Crystal record: LaFeIrGa2 (I-4m2)

This crystal was modelled from LaFeIrSi2 (I-4m2; itself a constructed crystal) by replacing Si by Ga.

VASP relaxed the cell in r2SCAN, with PBE PAW potentials (Fe, Ga_d, La, Ir), a 450 eV cutoff, Gaussian smearing of 0.1 eV. A copy was also relaxed with PBEsol (VASP) and the machine-learned potential MACE-MPA-0.

Computing times, on virtual CPUs of a shared Intel Xeon server
Method | k-points | One run
r2SCAN (VASP) | 9×9×9 | not given
r2SCAN (GPAW) | 9×9×9 | 20 min on 4 CPUs
PBEsol (VASP) | 9×9×9 | not given
MS-PBEl (VASP) | 9×9×9 | not given
MACE-MPA-0 | n/a | under 1 s on 1 CPU
PBEsol+DMFT (w2dynamics) | 12×12×12 | not given
One run is the wall time to compute the 5-atom cell from scratch, at fixed geometry with those k-points, plus any analysis of its bands, orbitals and charges, which differs between methods. DMFT's k-points and times are for primitive cells, which can have fewer atoms, and one run covers its bands and all the iterations of its loop.

r2SCAN tends to overstate a metal's moments. The density of states is a broadened average over interpolated bands, and can be 20% or more from the value at the Fermi level itself. Bulk LaFeIrGa2 was computed with parallel spins. At its relaxed geometry under PBEsol, one antiparallel start ends about 35 meV per magnetic atom higher, and no other order was tried. That test may not hold for r2SCAN, which finds much larger moments.

data_LaFeIrGa2
_symmetry_space_group_name_H-M 'I-4m2'
_symmetry_Int_Tables_number 119
_cell_length_a 4.094
_cell_length_b 4.094
_cell_length_c 11.131
_cell_angle_alpha 90
_cell_angle_beta 90
_cell_angle_gamma 90
loop_
_atom_site_label
_atom_site_fract_x
_atom_site_fract_y
_atom_site_fract_z
Ga1 0 0 0.3782
Fe1 0 0.5 0.25
La1 0 0 0
Ir1 0.5 0 0.25

At 0 K, MACE-MPA-0 finds it unstable, with imaginary vibration in a supercell of 40 atoms (down to 34i cm⁻¹).

Property | r2SCAN | PBEsol | MACE-MPA-0
Formation energy (eV/atom) | −0.551 | −0.466 | −0.472
Spin moment per atom (μB) | 0.49 | 0.37 | n/a
Volume per atom (Å³) | 18.65 | 17.90 | 18.82
Bulk modulus (GPa) | n/a | n/a | 85
Density of states at E_F (states/eV per atom) | 0.53 | 1.02 | n/a

It has no band gap in r2SCAN. Dynamical mean-field theory (PBEsol+DMFT in w2dynamics; U = 6.6 eV and J = 0.82 eV on Fe d; no 4f states) describes the paramagnet at 600 K. Such results depend on U and J. The paramagnet is a metal whose carriers scatter strongly off the large moments of Fe, so no mass enhancement is given. It has unscreened d moments of up to 2.1 μB.